Relaxed point defects in TlSbO3 (R3m)

Each is one defect in a periodic cell, named by the atoms that it adds and removes. Nearby atoms may have rearranged, and its site needn't be the most stable one. Unless it was free, the lattice is the bulk crystal's, which may come from another functional.

O in place of one Sb atom (O49Sb15Tl16, charge -1, atomic moments summing to 1.7 μB), loosely relaxed in r2SCAN:
80
Lattice="-7.456 -4.3047 6.1364 0 8.6095 6.1364 -7.456 4.3047 -6.1364" pbc="T T T"
O -9.826 2.979 -2.893
O -5.201 2.982 -2.912
O -7.49 6.957 -2.842
O -7.473 2.553 -1.346
O -8.82 5.032 -1.337
O -6.034 5.131 -1.33
Sb -9.328 3.178 -0.941
Sb -5.613 3.219 -0.946
Sb -7.434 6.445 -0.878
O -12.693 1.268 -0.574
O -5.253 1.298 -0.575
O -3.791 3.953 -0.608
O -7.269 10.54 -0.556
O -9.77 1.304 -0.502
O -11.223 3.742 -0.541
O -6.014 7.799 -0.513
O -2.527 1.561 -0.325
O -8.908 7.532 -0.262
Tl -7.511 0.024 0.081
Tl -0.173 0.145 0.183
O -11.228 -0.54 0.957
O -3.818 -0.524 1.017
O -13.517 3.427 1.006
O -6.036 3.435 0.997
O -8.851 3.479 0.992
O -1.431 3.543 0.975
O -5.098 9.898 1.01
O -7.31 5.893 1.063
Tl -9.012 7.569 2.04
Tl -7.544 10.498 2.1
Tl -11.163 4.118 2.218
Sb -7.416 4.276 2.153
Tl -5.366 1.276 2.338
Tl -2.136 1.254 2.339
Tl -12.808 1.226 2.395
Tl -9.604 1.238 2.373
Tl -3.574 4.253 2.425
Tl -5.841 7.753 2.481
O -1.416 5.167 3.1
O -8.862 5.203 3.237
O -9.724 -1.327 3.25
O -5.35 -1.321 3.271
O -7.483 2.642 3.29
O -13.485 5.116 3.257
O -6.015 5.13 3.337
O -11.176 9.149 3.261
O -3.735 9.12 3.259
O -12.452 7.229 4.588
O -6.14 0.77 4.815
O -11.171 4.733 4.847
O -9.674 7.344 4.751
O -5.084 7.261 4.83
O -7.551 -1.738 4.865
O -8.972 0.916 4.879
O -2.026 7.815 5.034
Tl -3.589 2.136 5.117
Sb -5.666 -1.118 5.219
Sb -9.392 -0.997 5.214
O -3.794 4.744 5.192
Sb -13.033 5.407 5.208
Sb -9.34 5.423 5.202
Sb -11.197 8.604 5.174
Sb -3.718 8.698 5.225
Sb -7.477 2.18 5.264
Sb -5.712 5.422 5.297
O -8.896 3.527 5.61
O -6.068 3.505 5.629
O -7.513 6.059 5.642
O -2.875 5.707 5.736
Tl -11.091 2.352 6.284
O -2.635 5.449 7.123
O -9.724 5.691 7.139
O -7.323 1.7 7.166
O -5.357 5.647 7.253
Tl -4.934 2.896 8.035
Sb -7.455 -0.006 8.242
Sb -11.178 6.452 8.265
Sb -3.907 6.51 8.339
Tl -7.615 5.644 8.641
Tl -8.063 2.807 9.689

O in place of one Sb atom (O49Sb15Tl16, charge -3), loosely relaxed in r2SCAN:
80
Lattice="-7.456 -4.3047 6.1364 0 8.6095 6.1364 -7.456 4.3047 -6.1364" pbc="T T T"
Tl -7.498 4.311 -5.97
O -9.671 2.969 -2.941
O -7.413 6.883 -2.938
O -5.173 2.975 -2.846
O -8.904 5.135 -1.521
O -7.411 2.659 -1.179
O -6.016 5.081 -1.185
Sb -9.316 3.247 -1.035
Sb -7.475 6.436 -1.034
Sb -5.482 3.164 -0.857
O -5.104 1.229 -0.661
O -3.616 3.8 -0.673
O -9.755 1.376 -0.494
O -11.142 3.804 -0.523
O -8.875 7.732 -0.523
O -6.074 7.749 -0.489
O -12.612 1.319 -0.445
O -2.245 1.284 -0.411
O -7.458 10.249 -0.447
Tl -11.205 6.454 0.079
O -8.93 3.794 0.895
O -7.754 5.828 0.896
O -13.471 3.475 1.016
O -7.636 4.401 1.025
O -9.752 9.915 1.015
O -11.195 -0.516 1.077
O -3.658 -0.487 1.073
O -5.469 3.181 1.08
O -1.416 3.4 1.07
O -5.163 9.94 1.075
Tl -6.219 1.176 2.046
Tl -4.135 4.851 2.022
Tl -12.676 1.236 2.381
Tl -9.377 1.372 2.435
Tl -5.904 7.433 2.443
Tl -7.415 10.336 2.396
Tl -2.838 1.641 2.47
Tl -11.014 4.121 2.495
Tl -9.106 7.465 2.489
O -9.708 -1.384 3.303
O -5.065 -1.349 3.321
O -1.381 5.043 3.316
O -13.465 5.149 3.312
O -11.198 9.076 3.314
O -3.682 9.073 3.301
O -7.436 2.58 3.442
O -5.946 5.131 3.433
O -9.125 5.257 3.407
O -7.394 -1.772 4.864
O -8.766 0.727 4.897
O -5.877 0.823 4.863
O -3.66 4.661 4.853
O -5.032 7.217 4.902
O -12.669 7.306 4.904
O -2.18 7.271 4.872
O -11.234 4.794 4.982
O -9.77 7.321 4.982
Sb -5.542 -1.08 5.236
Sb -1.844 5.323 5.234
Sb -9.243 -1.138 5.251
Sb -7.371 2.131 5.274
Sb -5.539 5.3 5.269
Sb -13.072 5.37 5.284
Sb -9.305 5.361 5.293
Sb -11.192 8.621 5.286
Sb -3.651 8.559 5.254
Tl -11.139 2.131 5.382
Tl -7.424 8.572 5.424
O -8.838 3.458 5.716
O -7.421 5.897 5.707
O -5.947 3.424 5.835
O -7.4 1.612 7.199
O -9.741 5.615 7.217
O -5.106 5.591 7.197
Sb -7.428 -0.032 8.287
Tl -9.437 3.148 8.294
Sb -11.176 6.439 8.327
Sb -3.692 6.436 8.285
Tl -7.451 6.649 8.273
Tl -6.199 3.584 8.698

O in place of one Sb atom (O49Sb15Tl16, charge -5), loosely relaxed in r2SCAN:
80
Lattice="-7.456 -4.3047 6.1364 0 8.6095 6.1364 -7.456 4.3047 -6.1364" pbc="T T T"
Tl -7.427 4.363 -5.931
O -5.222 3.043 -2.959
O -9.743 2.995 -2.815
O -7.523 6.922 -2.813
O -7.518 2.707 -1.541
O -6.045 5.155 -1.433
Sb -5.662 3.248 -1.057
O -8.896 5.125 -1.003
Sb -7.409 6.492 -0.851
O -9.688 1.256 -0.666
O -11.216 3.868 -0.741
Sb -9.297 3.192 -0.608
O -5.994 7.861 -0.633
O -5.171 1.367 -0.547
O -3.814 3.769 -0.452
O -7.458 10.344 -0.487
O -2.299 1.317 -0.424
O -12.574 1.35 -0.365
O -8.858 7.837 -0.443
O -6.322 3.462 0.805
O -7.775 3.244 0.939
O -7.164 6.178 1.01
O -5.154 9.931 1.027
O -3.769 -0.477 1.066
O -11.194 -0.45 1.069
O -13.474 3.438 1.109
O -1.45 3.462 1.086
O -9.749 9.992 1.078
O -10.045 2.955 1.316
Tl -5.131 6.903 2.017
Tl -8.667 1.16 2.118
Tl -10.839 5.042 2.071
Tl -12.075 1.65 2.316
Tl -5.543 1.401 2.403
Tl -3.911 4.062 2.423
Tl -8.615 7.333 2.438
Tl -7.503 10.23 2.39
Tl -2.185 1.125 2.562
O -5.241 -1.356 3.312
O -1.474 5.131 3.329
O -13.529 5.178 3.293
O -11.264 9.11 3.315
O -3.748 9.161 3.327
O -9.838 -1.324 3.366
O -8.948 5.151 3.442
O -7.451 2.579 3.52
O -5.925 5.181 3.454
O -11.233 4.85 4.772
O -5.143 7.331 4.845
O -8.935 0.772 4.902
O -3.689 4.86 4.928
O -9.811 7.277 4.933
O -12.704 7.367 4.929
O -2.249 7.35 4.928
O -7.48 -1.754 4.96
O -6.075 0.775 4.957
Sb -13.059 5.43 5.231
Sb -9.375 -1.093 5.299
Sb -5.604 -1.086 5.277
Sb -7.489 2.152 5.344
Sb -9.344 5.366 5.28
Sb -5.603 5.4 5.297
Sb -1.854 5.416 5.296
Sb -11.182 8.614 5.251
Sb -3.747 8.639 5.269
Tl -11.152 2.166 5.367
Tl -3.754 2.181 5.385
Tl -7.425 8.572 5.464
O -8.919 3.483 5.834
O -6.042 3.492 5.832
O -7.479 5.947 5.774
O -7.51 1.598 7.233
O -9.82 5.645 7.195
O -5.134 5.698 7.203
Sb -11.223 6.485 8.301
Sb -7.479 -0.039 8.352
Tl -7.494 6.427 8.429
Sb -3.709 6.496 8.361
Tl -9.098 3.419 8.532
Tl -5.837 3.434 8.478

O in place of one Sb atom (O49Sb15Tl16, charge +2, atomic moments summing to 0.8 μB), loosely relaxed in r2SCAN:
80
Lattice="-7.456 -4.3047 6.1364 0 8.6095 6.1364 -7.456 4.3047 -6.1364" pbc="T T T"
O -9.677 2.922 -2.928
O -5.24 2.925 -2.927
O -7.461 6.994 -2.81
O -7.46 2.714 -1.521
O -8.9 5.206 -1.088
O -6.022 5.208 -1.084
Sb -9.32 3.241 -0.995
Sb -5.6 3.242 -0.994
Sb -7.463 6.584 -0.828
O -12.639 1.291 -0.563
O -2.282 1.294 -0.563
O -9.01 7.791 -0.611
O -5.918 7.792 -0.603
O -9.753 1.356 -0.515
O -5.165 1.358 -0.517
O -11.143 3.809 -0.476
O -3.777 3.81 -0.477
O -7.46 10.28 -0.518
Tl -7.459 -0.014 0.028
Tl -7.467 12.807 0.092
O -8.62 3.249 0.918
O -6.303 3.25 0.918
O -11.172 -0.507 1.023
O -3.74 -0.51 1.021
O -13.483 3.453 1.051
O -1.432 3.452 1.051
O -7.462 4.064 1.071
O -9.673 9.883 1.056
O -5.245 9.883 1.058
O -7.468 6.853 1.251
Tl -12.882 1.229 2.386
Tl -2.048 1.238 2.391
Tl -9.319 7.425 2.378
Tl -5.62 7.441 2.381
Tl -5.407 1.248 2.476
Tl -9.512 1.252 2.483
Tl -11.065 3.955 2.506
Tl -3.857 3.966 2.501
Tl -7.463 10.023 2.612
O -7.465 2.057 3.235
O -13.45 5.183 3.236
O -1.463 5.187 3.236
O -9.215 5.407 3.189
O -5.708 5.421 3.187
O -11.025 8.989 3.198
O -3.893 8.993 3.199
O -9.828 -1.34 3.3
O -5.089 -1.347 3.302
O -7.459 -1.581 4.812
O -9.64 7.409 4.847
O -11.209 4.8 4.895
O -3.713 4.805 4.893
O -12.598 7.301 4.853
O -2.32 7.303 4.851
O -5.282 7.413 4.854
O -9.063 0.844 4.98
O -5.858 0.843 4.979
Sb -7.461 2.108 5.186
Sb -13.059 5.39 5.211
Sb -9.333 5.414 5.171
Sb -5.589 5.419 5.168
Sb -1.861 5.39 5.209
Sb -11.157 8.632 5.247
Sb -3.763 8.633 5.247
Sb -9.355 -1.095 5.266
Sb -5.564 -1.097 5.265
O -8.915 3.473 5.403
O -6.008 3.475 5.394
O -7.461 5.965 5.524
Tl -11.056 2.095 6.159
Tl -3.878 2.097 6.157
O -7.456 1.66 7.122
O -9.794 5.637 7.108
O -5.125 5.634 7.108
Sb -11.22 6.44 8.239
Sb -3.699 6.438 8.237
Sb -7.458 0.013 8.282
Tl -9.041 3.408 8.535
Tl -5.886 3.412 8.543
Tl -7.46 6.319 8.479

O in place of one Sb atom (O49Sb15Tl16, charge +4, atomic moments summing to 0.9 μB), loosely relaxed in r2SCAN:
80
Lattice="-7.456 -4.3047 6.1364 0 8.6095 6.1364 -7.456 4.3047 -6.1364" pbc="T T T"
O -9.728 2.928 -2.867
O -5.188 2.936 -2.865
O -7.457 7.055 -2.73
O -7.459 2.718 -1.48
O -8.908 5.207 -1.083
O -6.012 5.209 -1.079
Sb -9.315 3.247 -0.95
Sb -5.604 3.249 -0.949
Sb -7.463 6.574 -0.765
O -12.616 1.329 -0.662
O -2.303 1.331 -0.665
O -9.72 1.355 -0.455
O -5.197 1.357 -0.453
O -8.981 7.811 -0.475
O -5.948 7.814 -0.465
O -7.459 10.272 -0.536
O -11.124 3.793 -0.336
O -3.793 3.793 -0.334
O -8.629 3.211 0.989
O -6.29 3.213 0.99
O -11.115 -0.416 1.054
O -3.801 -0.423 1.05
O -13.429 3.483 1.107
O -1.482 3.483 1.105
O -9.698 9.902 1.086
O -5.221 9.908 1.087
O -7.461 3.992 1.228
O -7.468 6.701 1.307
Tl -13.216 1.019 2.27
Tl -1.725 1.03 2.278
Tl -9.357 7.427 2.259
Tl -5.579 7.438 2.261
Tl -9.58 1.283 2.489
Tl -5.349 1.274 2.481
Tl -11.191 3.833 2.58
Tl -3.741 3.837 2.576
Tl -7.466 10.012 2.647
O -9.498 5.391 3.08
O -5.428 5.404 3.079
O -7.464 1.794 3.178
O -11.07 9.042 3.195
O -3.852 9.047 3.196
O -9.809 -1.172 3.281
O -5.107 -1.178 3.282
O -13.389 5.148 3.254
O -1.519 5.151 3.254
O -9.636 7.417 4.761
O -5.285 7.42 4.769
O -7.458 -1.471 4.872
O -11.225 4.692 4.93
O -3.696 4.698 4.926
O -12.538 7.282 4.879
O -2.379 7.282 4.876
O -9.13 0.899 4.984
O -5.789 0.897 4.981
Sb -9.365 5.423 5.097
Sb -5.556 5.427 5.095
Sb -7.46 2.093 5.157
Sb -13.051 5.394 5.249
Sb -1.867 5.393 5.246
Sb -11.129 8.653 5.23
Sb -3.79 8.654 5.228
Sb -9.379 -1.051 5.292
Sb -5.537 -1.053 5.291
O -8.894 3.483 5.309
O -6.024 3.483 5.3
O -7.461 5.963 5.29
Tl -7.459 8.507 6.15
Tl -11.029 2.139 6.175
Tl -3.906 2.148 6.176
O -7.453 1.643 7.104
O -9.757 5.71 7.063
O -5.163 5.702 7.064
Sb -11.186 6.484 8.241
Sb -3.734 6.48 8.239
Sb -7.458 0.024 8.315
Tl -9.073 3.413 8.516
Tl -5.858 3.418 8.53
Tl -7.462 6.296 8.532
Tl -7.465 4.252 11.985

O in place of one Sb atom (O49Sb15Tl16, charge -2, atomic moments summing to 0.8 μB), loosely relaxed in r2SCAN:
80
Lattice="-7.456 -4.3047 6.1364 0 8.6095 6.1364 -7.456 4.3047 -6.1364" pbc="T T T"
O -9.831 2.969 -2.9
O -5.202 3.003 -2.907
O -7.438 6.915 -2.898
O -8.823 5.002 -1.358
O -7.478 2.53 -1.336
O -6.049 5.12 -1.342
Sb -9.33 3.163 -0.948
Sb -5.628 3.22 -0.943
Sb -7.448 6.441 -0.904
O -12.705 1.264 -0.554
O -5.252 1.305 -0.572
O -11.225 3.718 -0.562
O -3.8 3.953 -0.608
O -7.267 10.526 -0.564
O -9.778 1.292 -0.51
O -5.994 7.779 -0.541
O -8.894 7.546 -0.404
O -2.54 1.569 -0.314
Tl -7.492 0.001 0.052
Tl -0.144 0.159 0.203
O -11.267 -0.529 0.981
O -3.823 -0.515 1.018
O -13.505 3.414 0.999
O -6.042 3.427 1.002
O -8.861 3.473 0.993
O -1.43 3.538 0.968
O -7.316 5.881 1.042
O -5.091 9.894 0.996
Tl -11.119 4.279 2.143
Tl -9.048 7.619 2.071
Tl -7.532 10.5 2.099
Sb -7.422 4.283 2.152
Tl -9.496 1.209 2.325
Tl -2.135 1.253 2.35
Tl -5.351 1.292 2.367
Tl -3.57 4.245 2.434
Tl -5.864 7.735 2.45
Tl -12.648 1.339 2.491
O -1.411 5.147 3.088
O -9.73 -1.341 3.258
O -5.361 -1.314 3.266
O -7.459 2.643 3.296
O -13.492 5.104 3.257
O -8.854 5.127 3.288
O -6.011 5.134 3.332
O -3.754 9.138 3.27
O -11.231 9.171 3.286
O -12.458 7.217 4.592
O -6.153 0.76 4.81
O -11.171 4.71 4.838
O -5.102 7.27 4.838
O -7.557 -1.739 4.86
O -8.983 0.917 4.876
O -9.695 7.324 4.854
O -2.023 7.838 5.017
Sb -5.67 -1.124 5.216
Sb -9.398 -0.995 5.214
Tl -3.527 2.173 5.172
O -3.806 4.76 5.181
Sb -13.03 5.391 5.202
Sb -9.35 5.405 5.225
Sb -11.211 8.591 5.191
Sb -3.721 8.7 5.225
Sb -7.48 2.173 5.269
Sb -5.722 5.426 5.291
O -6.084 3.513 5.626
O -8.898 3.511 5.651
O -2.901 5.743 5.721
O -7.522 6.047 5.654
Tl -11.099 2.347 6.296
O -2.645 5.479 7.104
O -7.322 1.682 7.163
O -9.736 5.661 7.166
O -5.367 5.663 7.246
Tl -4.965 2.949 8.036
Sb -7.445 -0.027 8.235
Sb -11.191 6.456 8.267
Sb -3.915 6.515 8.337
Tl -7.63 5.63 8.649
Tl -8.051 2.783 9.701

O in place of one Sb atom (O49Sb15Tl16, charge -4, atomic moments summing to 0.8 μB), loosely relaxed in r2SCAN:
80
Lattice="-7.456 -4.3047 6.1364 0 8.6095 6.1364 -7.456 4.3047 -6.1364" pbc="T T T"
Tl -7.429 4.328 -5.92
O -5.278 3 -2.985
O -9.738 2.977 -2.8
O -7.545 6.933 -2.812
O -7.538 2.628 -1.533
O -6.089 5.137 -1.458
Sb -5.692 3.234 -1.083
O -8.905 5.116 -1.002
Sb -7.436 6.492 -0.852
O -11.248 3.876 -0.774
Sb -9.334 3.193 -0.653
O -9.699 1.248 -0.606
O -5.185 1.363 -0.566
O -5.991 7.846 -0.621
O -3.843 3.79 -0.477
O -7.477 10.327 -0.464
O -12.579 1.349 -0.38
O -2.32 1.313 -0.423
O -8.876 7.82 -0.433
O -6.353 3.43 0.792
O -7.793 3.236 0.925
O -7.071 6.128 0.985
O -5.155 9.852 1.034
O -11.207 -0.493 1.052
O -3.754 -0.474 1.089
O -13.523 3.451 1.088
O -1.493 3.475 1.089
O -9.772 9.968 1.083
O -10.101 3.065 1.284
Tl -4.82 7.173 1.718
Tl -10.795 5.217 2.012
Tl -8.805 1.382 2.209
Tl -12.188 1.641 2.199
Tl -5.574 1.343 2.384
Tl -4.05 4.133 2.353
Tl -7.601 10.028 2.431
Tl -2.191 1.157 2.528
Tl -7.672 6.894 2.965
O -5.252 -1.367 3.312
O -13.547 5.16 3.296
O -1.498 5.16 3.329
O -11.233 9.114 3.327
O -3.75 9.12 3.323
O -9.867 -1.316 3.367
O -5.949 5.33 3.443
O -7.46 2.632 3.545
O -8.966 5.14 3.459
O -11.246 4.872 4.764
O -7.505 -1.761 4.939
O -8.929 0.769 4.903
O -6.107 0.782 4.944
O -3.721 4.863 4.913
O -9.79 7.27 4.91
O -2.282 7.328 4.926
O -12.718 7.358 4.939
O -5.193 7.356 4.946
Tl -11.131 2.13 5.024
Sb -13.086 5.426 5.221
Sb -11.177 8.596 5.244
Sb -9.397 -1.098 5.3
Sb -5.634 -1.083 5.267
Tl -3.759 2.187 5.257
Sb -9.388 5.355 5.326
Sb -5.603 5.419 5.318
Sb -1.873 5.395 5.301
Sb -3.761 8.63 5.283
Sb -7.503 2.16 5.37
O -7.504 5.923 5.742
Tl -7.434 8.615 5.747
O -6.046 3.504 5.798
O -8.965 3.468 5.86
O -9.836 5.623 7.231
O -5.15 5.685 7.229
O -7.53 1.618 7.252
Sb -11.249 6.471 8.316
Sb -7.515 -0.029 8.356
Tl -5.681 3.383 8.429
Sb -3.715 6.493 8.371
Tl -7.503 6.571 8.402
Tl -8.876 3.51 8.655

Tl in place of one O atom (O47Sb16Tl17, charge +1), loosely relaxed in r2SCAN:
80
Lattice="-7.456 -4.3047 6.1364 0 8.6095 6.1364 -7.456 4.3047 -6.1364" pbc="T T T"
Tl -7.463 4.519 -5.906
O -9.75 2.97 -2.812
O -5.18 2.984 -2.813
O -7.469 6.9 -2.781
O -8.874 5.076 -1.261
O -7.465 2.57 -1.223
O -6.06 5.078 -1.237
Sb -9.334 3.205 -0.856
Sb -5.604 3.188 -0.853
Sb -7.472 6.419 -0.84
O -7.446 10.358 -0.555
O -9.789 1.323 -0.476
O -5.146 1.301 -0.485
O -2.287 1.277 -0.461
O -3.74 3.767 -0.466
O -6.058 7.793 -0.464
O -12.632 1.312 -0.421
O -11.198 3.82 -0.427
O -8.923 7.729 -0.429
O -3.737 -0.575 1.043
O -1.442 3.429 1.05
O -11.181 -0.548 1.057
O -13.539 3.511 1.093
O -8.868 3.46 1.071
O -6.016 3.467 1.094
O -7.455 5.91 1.077
O -9.775 9.931 1.055
O -5.152 9.942 1.071
Tl -12.067 7.232 1.696
Sb -7.468 4.282 2.216
Tl -3.793 4.309 2.167
Tl -9.35 1.079 2.283
Tl -5.61 1.061 2.256
Tl -2.178 1.208 2.341
Tl -11.138 4.032 2.291
Tl -5.762 7.579 2.313
Tl -12.76 1.206 2.419
Tl -8.932 7.67 2.432
Tl -7.447 10.525 2.407
O -9.768 -1.353 3.343
O -8.911 5.149 3.319
O -6.05 5.109 3.349
O -11.191 9.078 3.328
O -3.735 9.113 3.329
O -5.139 -1.354 3.373
O -7.471 2.655 3.373
O -13.526 5.272 3.354
O -2.289 7.284 4.77
O -7.454 -1.776 4.93
O -8.873 0.785 4.898
O -6.076 0.79 4.909
Tl -3.742 2.123 4.879
O -11.185 4.848 4.854
O -3.773 4.806 4.877
O -12.639 7.31 4.854
O -9.734 7.296 4.918
O -5.209 7.283 4.908
Tl -11.217 2.105 5.157
Sb -9.327 -1.12 5.272
Sb -5.607 -1.094 5.308
Sb -7.474 2.149 5.314
Sb -13.029 5.385 5.298
Sb -9.324 5.383 5.275
Sb -5.624 5.371 5.294
Sb -1.898 5.366 5.293
Sb -11.202 8.606 5.275
Sb -3.726 8.582 5.258
O -8.902 3.486 5.668
O -6.031 3.462 5.71
O -7.472 5.947 5.67
Tl -7.467 8.609 5.906
O -9.789 5.516 7.237
O -7.501 1.727 7.263
O -5.138 5.497 7.254
Tl -10.006 3.035 8.004
Sb -11.194 6.45 8.343
Sb -3.736 6.433 8.35
Sb -7.506 -0.003 8.353
Tl -7.458 6.416 8.411
Tl -7.263 3.357 9.545

Tl in place of one O atom (O47Sb16Tl17, charge -1), loosely relaxed in r2SCAN:
80
Lattice="-7.456 -4.3047 6.1364 0 8.6095 6.1364 -7.456 4.3047 -6.1364" pbc="T T T"
Tl -7.486 4.546 -5.898
O -9.749 2.946 -2.815
O -5.187 2.988 -2.827
O -7.462 6.798 -2.74
O -8.877 5.025 -1.262
O -7.47 2.53 -1.217
O -6.065 5.064 -1.207
Sb -9.334 3.182 -0.867
Sb -5.62 3.177 -0.864
Sb -7.505 6.406 -0.821
O -9.763 1.303 -0.453
O -5.174 1.293 -0.481
O -2.317 1.29 -0.502
O -3.764 3.76 -0.514
O -12.623 1.303 -0.445
O -11.196 3.785 -0.437
O -6.103 7.815 -0.449
O -7.329 10.504 -0.415
O -8.972 7.563 -0.233
O -3.76 -0.569 1.046
O -11.178 -0.543 1.046
O -1.488 3.393 0.961
O -9.793 9.924 1.037
O -8.872 3.446 1.06
O -6.011 3.435 1.092
O -13.571 3.5 1.061
O -7.395 5.868 1.09
O -5.109 9.914 1.078
Sb -7.471 4.255 2.204
Tl -3.769 4.343 2.156
Tl -5.471 1.111 2.304
Tl -2.137 1.23 2.35
Tl -11.22 4.128 2.278
Tl -5.655 7.51 2.253
Tl -7.435 10.485 2.346
Tl -9.563 1.202 2.358
Tl -8.857 7.681 2.383
Tl -12.845 1.27 2.468
O -5.148 -1.361 3.349
O -9.748 -1.316 3.289
O -7.484 2.609 3.327
O -8.915 5.14 3.303
O -6.087 5.096 3.337
O -11.163 9.085 3.322
O -3.744 9.147 3.318
O -13.439 5.312 3.386
O -12.553 7.31 4.834
O -2.329 7.345 4.802
O -7.453 -1.777 4.896
O -8.879 0.79 4.876
O -6.065 0.778 4.87
Tl -3.682 2.168 4.895
O -11.179 4.823 4.887
O -3.852 4.834 4.87
O -9.696 7.309 4.926
O -5.273 7.317 4.913
Sb -9.341 -1.124 5.225
Sb -1.889 5.345 5.232
Sb -3.747 8.588 5.248
Sb -5.61 -1.1 5.291
Tl -11.253 2.118 5.269
Sb -7.466 2.149 5.279
Sb -13.031 5.404 5.306
Sb -9.333 5.388 5.258
Sb -5.652 5.384 5.278
Sb -11.179 8.608 5.264
O -8.905 3.497 5.617
O -6.047 3.479 5.65
O -7.489 5.965 5.675
Tl -7.469 8.596 6.092
O -7.433 1.781 7.179
O -9.772 5.534 7.225
O -5.161 5.517 7.25
Tl -4.661 2.966 7.816
Tl -9.877 3.07 8.045
Sb -7.569 0.028 8.334
Sb -3.732 6.429 8.33
Sb -11.188 6.463 8.328
Tl -7.438 6.258 8.458
Tl -7.23 3.255 9.654

Tl in place of one O atom (O47Sb16Tl17, charge +2, atomic moments summing to 0.7 μB), loosely relaxed in r2SCAN:
80
Lattice="-7.456 -4.3047 6.1364 0 8.6095 6.1364 -7.456 4.3047 -6.1364" pbc="T T T"
Tl -7.455 4.536 -5.918
O -9.769 2.985 -2.8
O -5.168 2.983 -2.804
O -7.504 6.966 -2.795
O -8.874 5.094 -1.267
O -6.071 5.09 -1.256
O -7.46 2.573 -1.215
Sb -9.329 3.207 -0.856
Sb -5.599 3.202 -0.849
Sb -7.479 6.435 -0.848
O -7.497 10.332 -0.604
O -12.635 1.303 -0.452
O -9.788 1.317 -0.48
O -5.149 1.311 -0.475
O -2.286 1.275 -0.468
O -11.191 3.818 -0.456
O -3.729 3.773 -0.45
O -8.931 7.786 -0.485
O -6.062 7.791 -0.469
O -3.721 -0.591 1.036
O -1.41 3.438 1.048
O -11.193 -0.56 1.052
O -13.451 3.455 1.059
O -8.859 3.465 1.067
O -6 3.504 1.093
O -7.479 5.931 1.071
O -5.173 9.948 1.064
O -9.77 9.921 1.168
Tl -12.06 7.253 1.709
Sb -7.461 4.296 2.212
Tl -3.774 4.283 2.187
Tl -9.37 1.095 2.286
Tl -5.567 1.117 2.261
Tl -2.182 1.194 2.337
Tl -11.093 4.057 2.269
Tl -5.756 7.578 2.313
Tl -12.734 1.164 2.404
Tl -7.429 10.556 2.442
Tl -8.905 7.67 2.506
O -9.766 -1.354 3.329
O -5.181 -1.333 3.339
O -6.032 5.109 3.35
O -8.902 5.151 3.325
O -13.597 5.259 3.338
O -11.214 9.081 3.339
O -3.73 9.099 3.331
O -7.467 2.658 3.36
O -11.197 4.847 4.841
O -12.664 7.293 4.837
O -2.292 7.257 4.787
O -7.452 -1.774 4.939
O -8.866 0.784 4.892
O -6.073 0.786 4.92
Tl -3.741 2.113 4.898
O -3.752 4.83 4.894
O -9.74 7.288 4.928
O -5.22 7.29 4.915
Tl -11.214 2.104 5.123
Sb -9.324 -1.12 5.256
Sb -5.589 -1.104 5.268
Sb -7.471 2.148 5.297
Sb -13.042 5.375 5.292
Sb -9.332 5.372 5.278
Sb -5.633 5.377 5.299
Sb -11.208 8.597 5.275
Sb -3.739 8.587 5.262
Sb -1.947 5.404 5.441
O -8.9 3.475 5.677
O -6.035 3.465 5.714
O -7.482 5.95 5.674
Tl -7.473 8.612 5.983
O -9.809 5.495 7.232
O -5.125 5.493 7.249
O -7.491 1.693 7.263
Tl -10.018 3.027 7.986
Sb -7.398 -0.06 8.245
Sb -11.198 6.439 8.342
Tl -7.485 6.343 8.418
Sb -3.76 6.445 8.381
Tl -7.292 3.33 9.536

Sb in place of one O atom (O47Sb17Tl16, charge +1), loosely relaxed in r2SCAN:
80
Lattice="-7.456 -4.3047 6.1364 0 8.6095 6.1364 -7.456 4.3047 -6.1364" pbc="T T T"
O -5.191 2.953 -2.823
O -7.491 6.974 -2.788
O -9.683 3.011 -2.745
O -7.448 2.552 -1.234
O -8.868 5.078 -1.226
O -6.049 5.108 -1.245
Sb -5.593 3.193 -0.873
Sb -9.297 3.201 -0.814
Sb -7.488 6.441 -0.829
O -7.21 10.464 -0.613
O -12.615 1.279 -0.481
O -5.153 1.295 -0.485
O -2.332 1.365 -0.464
O -11.183 3.792 -0.478
O -3.735 3.776 -0.46
O -6.074 7.818 -0.485
O -9.751 1.322 -0.366
O -8.875 7.766 -0.412
Tl -7.505 0.084 -0.09
O -3.647 -0.603 0.98
O -1.37 3.5 1.038
O -5.083 9.916 1.035
O -11.144 -0.512 1.09
O -6.051 3.446 1.053
O -13.395 3.477 1.101
O -8.935 3.461 1.115
O -7.48 5.915 1.101
Tl -11.197 5.112 1.92
Tl -5.376 7.444 2.116
Tl -5.553 1.083 2.191
Tl -1.984 1.174 2.244
Tl -3.704 4.201 2.212
Sb -7.475 4.252 2.189
Tl -13.092 1.111 2.305
Tl -7.375 10.692 2.262
Tl -9.953 1.545 2.517
Tl -8.468 7.644 2.808
O -9.76 -1.259 3.31
O -7.537 2.584 3.292
O -6.057 5.083 3.293
O -13.423 5.164 3.275
O -8.85 5.195 3.325
O -1.327 5.161 3.307
O -3.766 9.164 3.317
O -5.133 -1.35 3.352
O -11.11 9.057 3.426
O -2.171 7.5 4.636
Tl -3.791 1.928 4.715
O -11.126 4.72 4.749
O -12.468 7.229 4.801
O -5.173 7.25 4.84
O -7.45 -1.752 4.9
O -6.061 0.736 4.863
O -8.877 0.806 4.854
O -9.68 7.261 4.948
O -3.846 4.751 5.018
Sb -12.927 5.355 5.225
Sb -5.726 5.359 5.208
Sb -1.596 5.583 5.205
Sb -3.717 8.599 5.217
Sb -9.315 -1.078 5.254
Sb -5.586 -1.137 5.305
Sb -7.443 2.112 5.263
Sb -9.322 5.335 5.28
Sb -11.146 8.577 5.313
Tl -11.249 2.104 5.475
O -6.013 3.403 5.581
O -7.497 5.994 5.637
O -8.829 3.473 5.65
Tl -7.509 -4.173 6.008
Sb -3.449 4.102 6.928
O -7.4 1.651 7.204
O -5.222 5.353 7.169
O -9.754 5.564 7.217
Tl -9.68 3.025 8.161
Sb -7.392 -0.011 8.312
Sb -11.164 6.467 8.33
Tl -7.516 6.508 8.404
Sb -3.67 6.481 8.472
Tl -6.484 3.453 8.948
